Relaxed structures from a DFT study of gaseous GeH2Et2; name: diethylgermane

They can include metastable forms and fragments. An ion may have rearranged or come apart. Learned potentials proposed many of the starting structures.

The neutral form of GeH2Et2 (4 C, 1 Ge and 12 H atoms, singlet), relaxed in ωB97X-D3(BJ):
17
pbc="F F F"
Ge 0.794 0.782 -0.783
H 2.326 0.656 -0.928
H 0.315 1.947 -1.677
C 0.309 -2.065 -0.445
C -0.052 -0.887 -1.354
H -0.019 -1.888 0.593
H 1.399 -2.232 -0.417
H -0.16 -3.004 -0.781
H -1.143 -0.731 -1.373
H 0.249 -1.09 -2.394
C -1.184 1.203 1.307
C 0.33 1.162 1.08
H -1.655 0.237 1.059
H -1.436 1.43 2.356
H -1.664 1.97 0.678
H 0.794 2.12 1.365
H 0.797 0.391 1.715

The cation of GeH2Et2 (4 C, 1 Ge and 12 H atoms, charge +1, doublet), relaxed in ωB97X-D3(BJ):
17
pbc="F F F"
Ge -1.302 -0.545 -0.513
H -2.612 0.067 -0.021
H -1.356 -2.042 -0.818
C -0.019 0.654 2.015
C -0.241 -0.707 1.482
H 0.709 1.237 1.433
H -0.951 1.221 2.166
H 0.423 0.519 3.029
H -1.05 -1.318 1.914
H 0.617 -1.272 1.089
C 1.343 -0.028 -1.636
C -0.069 0.545 -1.514
H 1.94 0.582 -2.33
H 1.872 -0.026 -0.669
H 1.338 -1.059 -2.023
H -0.083 1.564 -1.098
H -0.559 0.609 -2.506
